Relaxed structures: Pbca ZnAs(010) on Pnnm RuSb2(110)

2 cells of ZnAs(010) on 3 of RuSb2(110), with [101] along [1-11]; the film is strained by +3.8% and −2.7% in the plane and +0.1% along its normal. The learned potential PET-MAD placed the film on the substrate, for up to three pairs of terminations. DFT then relaxed up to 6 Å on each side of the interface, with the rest of the substrate held and the rest of the film rigid, and the same atoms of each slab alone.

The interface (56 As, 30 Ru, 60 Sb and 56 Zn atoms), relaxed in r2SCAN+rVV10:
202
Lattice="3.2012 8.9645 0 -9.6037 0 0 0 0 60.48" pbc="T T F"
Sb -6.402 3.891 7.127
Sb -3.2 3.891 7.127
Sb 0.001 3.891 7.127
Sb -4.799 8.887 8.071
Sb -1.598 8.887 8.071
Sb 1.603 8.887 8.071
Ru -8.003 2.451 8.756
Ru -4.802 2.451 8.756
Ru -1.601 2.451 8.756
Ru -6.402 6.933 8.843
Ru -3.201 6.933 8.843
Ru 0 6.933 8.843
Sb -4.798 4.994 9.653
Sb -1.597 4.994 9.653
Sb 1.604 4.994 9.653
Sb -6.401 1.89 10.817
Sb -3.199 1.89 10.817
Sb 0.002 1.89 10.817
Sb -6.402 8.002 11.215
Sb -3.201 8.002 11.215
Sb 0 8.002 11.215
Sb -4.802 4.89 12.483
Sb -1.601 4.89 12.483
Sb 1.601 4.89 12.483
Ru -6.403 2.922 13.269
Ru -3.201 2.922 13.269
Ru 0 2.922 13.269
Ru -4.802 7.405 13.269
Ru -1.601 7.405 13.269
Ru 1.601 7.405 13.269
Sb -8.003 0.955 14.054
Sb -4.802 0.955 14.054
Sb -1.601 0.955 14.054
Sb -6.402 6.853 15.314
Sb -3.201 6.853 15.314
Sb 0 6.853 15.314
Sb -6.403 3.994 15.675
Sb -3.201 3.994 15.675
Sb 0 3.994 15.675
Sb -8.003 0.928 16.935
Sb -4.802 0.928 16.935
Sb -1.601 0.928 16.935
Ru -8.003 3.442 17.721
Ru -4.802 3.442 17.721
Ru -1.601 3.442 17.721
Ru -6.403 7.925 17.721
Ru -3.201 7.925 17.721
Ru 0 7.925 17.721
Sb -4.802 5.957 18.506
Sb -1.601 5.957 18.506
Sb 1.601 5.957 18.506
Sb -6.403 2.891 19.766
Sb -3.201 2.891 19.766
Sb 0 2.891 19.766
Sb -6.403 0.032 20.127
Sb -3.201 0.032 20.127
Sb 0 0.032 20.127
Sb -4.802 5.93 21.387
Sb -1.601 5.93 21.387
Sb 1.601 5.93 21.387
Ru -6.403 3.962 22.173
Ru -3.201 3.962 22.173
Ru 0 3.962 22.173
Ru -4.802 8.445 22.173
Ru -1.601 8.445 22.173
Ru 1.601 8.445 22.173
Sb -8.003 1.994 22.958
Sb -4.802 1.994 22.958
Sb -1.601 1.994 22.958
Sb -6.409 7.861 24.204
Sb -3.22 7.872 24.23
Sb 0.008 7.869 24.208
Sb -6.393 5.01 24.574
Sb -3.206 5.011 24.553
Sb 0.047 5.015 24.554
Sb -8.03 1.901 25.808
Sb -1.627 1.937 25.845
Sb -4.783 1.898 25.854
Ru -1.558 4.488 26.526
Ru 3.152 8.915 26.517
Ru -7.992 4.46 26.628
Ru -4.792 4.481 26.575
Ru -3.256 8.883 26.631
Ru 0.026 8.871 26.585
Sb -1.63 6.97 27.195
Sb 1.605 6.958 27.365
Sb -4.909 6.984 27.538
Sb -6.313 3.285 28.355
Sb -0.025 3.638 28.489
Sb -3.179 4.232 28.592
Zn 0.273 1.347 30.085
Zn -5.84 6.98 30.126
As -3.37 0.025 30.218
As -6.845 0.798 30.158
Zn -2.785 2.423 30.468
As -6.502 4.562 30.686
As -0.424 5.303 30.663
Zn -2.988 5.735 30.698
As 2.008 8.634 31.343
As -4.012 7.801 31.624
Zn -4.867 1.476 31.8
Zn -7.771 2.62 31.809
As -0.769 3.172 31.779
As -4.445 4.002 31.842
Zn 1.625 6.204 31.859
Zn -1.451 7.544 31.866
Zn -1.461 0.571 33.746
Zn -1.618 3.892 33.942
Zn -4.815 8.35 33.884
Zn -4.756 5.106 33.965
As -4.026 0.975 34.124
As -7.276 5.493 34.141
As -1.149 6.409 34.107
As -7.536 1.897 34.153
As -0.106 2.215 35.215
As -3.618 3.132 35.207
As -3.308 6.697 35.215
As -6.819 7.614 35.207
Zn -6.058 0.263 35.49
Zn -6.159 3.53 35.484
Zn 0.345 4.745 35.49
Zn 0.244 8.012 35.484
Zn 0.246 1.292 37.476
Zn -2.855 2.508 37.472
Zn -2.955 5.775 37.476
Zn -6.057 6.99 37.472
As -6.505 4.457 37.746
As -0.103 8.939 37.746
As -6.818 0.894 37.755
As -0.416 5.377 37.755
As -0.847 3.231 38.82
As -4.35 4.153 38.825
As -4.048 7.713 38.82
As 2.052 8.635 38.825
Zn -4.806 1.62 39.094
Zn -7.908 2.837 39.094
Zn 1.597 6.102 39.094
Zn -1.505 7.319 39.094
Zn -1.509 0.594 41.089
Zn -1.611 3.861 41.085
Zn -4.71 5.076 41.089
Zn -4.812 8.343 41.085
As -4.049 0.987 41.359
As -7.555 1.907 41.356
As -7.25 5.469 41.359
As -1.152 6.389 41.356
As -0.106 2.215 42.433
As -3.618 3.132 42.425
As -3.308 6.697 42.433
As -6.819 7.614 42.425
Zn -6.058 0.263 42.708
Zn -6.159 3.53 42.702
Zn 0.345 4.745 42.708
Zn 0.244 8.012 42.702
Zn 0.246 1.292 44.695
Zn -2.855 2.508 44.69
Zn -2.955 5.775 44.695
Zn -6.057 6.99 44.69
As -6.818 0.894 44.974
As -6.505 4.457 44.965
As -0.416 5.377 44.974
As -0.103 8.939 44.965
As -0.847 3.231 46.039
As -4.35 4.153 46.044
As -4.048 7.713 46.039
As 2.052 8.635 46.044
Zn -4.806 1.62 46.313
Zn -7.908 2.837 46.313
Zn 1.597 6.102 46.313
Zn -1.505 7.319 46.313
Zn -1.509 0.594 48.307
Zn -1.611 3.861 48.304
Zn -4.71 5.076 48.307
Zn -4.812 8.343 48.304
As -4.049 0.987 48.578
As -7.555 1.907 48.574
As -7.25 5.469 48.578
As -1.152 6.389 48.574
As -0.125 2.215 49.627
As -3.613 3.142 49.618
As -3.326 6.697 49.627
As -6.815 7.625 49.618
Zn -6.091 0.26 49.899
Zn -6.162 3.553 49.899
Zn 0.311 4.742 49.899
Zn 0.241 8.035 49.899
Zn -0.1 1.254 51.904
Zn -2.71 2.787 51.898
Zn -3.301 5.736 51.904
Zn -5.911 7.27 51.898
As -3.17 0.082 52.141
As -6.973 0.798 52.148
As -6.371 4.564 52.141
As -0.57 5.28 52.148
Zn -4.891 1.832 52.805
Zn -8.076 2.986 52.821
Zn 1.512 6.314 52.805
Zn -1.673 7.468 52.821
As -0.821 3.241 53.482
As -4.367 4.121 53.489
As -4.022 7.724 53.482
As 2.036 8.603 53.489

The strained slab of Pbca ZnAs(010) alone (56 As and 56 Zn atoms), relaxed in r2SCAN+rVV10:
112
Lattice="3.2012 8.9645 0 -9.6037 0 0 0 0 38.4" pbc="T T F"
As -3.289 0.047 7.573
As -6.875 0.9 7.582
As -6.491 4.53 7.573
As -0.472 5.383 7.583
Zn 0.382 1.198 8.233
Zn -2.797 2.35 8.231
Zn -2.819 5.678 8.232
Zn -5.998 6.832 8.232
As -0.71 3.349 8.93
As -4.496 4.072 8.928
As -3.91 7.831 8.93
As 1.906 8.554 8.928
Zn -4.965 1.33 9.161
Zn -7.528 2.89 9.161
Zn 1.437 5.813 9.162
Zn -1.128 7.374 9.161
Zn -1.508 0.602 11.184
Zn -1.589 3.891 11.187
Zn -4.709 5.084 11.184
Zn -4.79 8.374 11.187
As -4.059 1.011 11.466
As -7.551 1.937 11.46
As -7.26 5.493 11.465
As -1.149 6.419 11.46
As -0.111 2.243 12.524
As -3.623 3.159 12.516
As -3.313 6.725 12.524
As -6.825 7.641 12.516
Zn -6.063 0.291 12.799
Zn -6.164 3.558 12.793
Zn 0.34 4.773 12.799
Zn 0.239 8.04 12.793
Zn 0.241 1.32 14.786
Zn -2.861 2.535 14.781
Zn -2.96 5.802 14.786
Zn -6.062 7.018 14.781
As -3.309 0.003 15.056
As -6.823 0.922 15.065
As -6.51 4.485 15.056
As -0.421 5.404 15.065
As -0.852 3.259 16.13
As -4.356 4.18 16.134
As -4.053 7.741 16.13
As 2.047 8.662 16.134
Zn -4.811 1.648 16.404
Zn -7.913 2.865 16.404
Zn 1.591 6.13 16.404
Zn -1.51 7.347 16.404
Zn -1.514 0.621 18.398
Zn -1.616 3.889 18.395
Zn -4.715 5.104 18.398
Zn -4.817 8.371 18.395
As -4.054 1.014 18.669
As -7.56 1.935 18.665
As -7.256 5.496 18.669
As -1.157 6.417 18.665
As -0.111 2.243 19.743
As -3.623 3.159 19.734
As -3.313 6.725 19.743
As -6.825 7.641 19.734
Zn -6.063 0.291 20.017
Zn -6.164 3.558 20.011
Zn 0.34 4.773 20.017
Zn 0.239 8.04 20.011
Zn 0.241 1.32 22.004
Zn -2.861 2.535 22
Zn -2.96 5.802 22.004
Zn -6.062 7.018 22
As -3.309 0.003 22.274
As -6.823 0.922 22.283
As -6.51 4.485 22.274
As -0.421 5.404 22.283
As -0.852 3.259 23.348
As -4.053 7.741 23.348
As -4.356 4.18 23.353
As 2.047 8.662 23.353
Zn -4.811 1.648 23.622
Zn -7.913 2.865 23.622
Zn 1.591 6.13 23.622
Zn -1.51 7.347 23.622
Zn -1.514 0.621 25.616
Zn -1.616 3.889 25.613
Zn -4.715 5.104 25.616
Zn -4.817 8.371 25.613
As -4.054 1.014 25.887
As -7.56 1.935 25.883
As -7.256 5.496 25.887
As -1.157 6.417 25.883
As -0.13 2.243 26.937
As -3.618 3.17 26.927
As -3.331 6.725 26.937
As -6.82 7.652 26.927
Zn -6.096 0.288 27.209
Zn -6.167 3.581 27.208
Zn 0.306 4.77 27.209
Zn 0.235 8.063 27.208
Zn -0.105 1.281 29.213
Zn -2.715 2.815 29.207
Zn -3.307 5.764 29.213
Zn -5.916 7.297 29.207
As -3.175 0.11 29.45
As -6.376 4.592 29.45
As -6.978 0.826 29.457
As -0.575 5.308 29.457
Zn -4.896 1.86 30.114
Zn -8.081 3.014 30.13
Zn 1.507 6.342 30.114
Zn -1.678 7.496 30.13
As -0.826 3.269 30.792
As -4.372 4.149 30.798
As -4.027 7.751 30.792
As 2.031 8.631 30.798
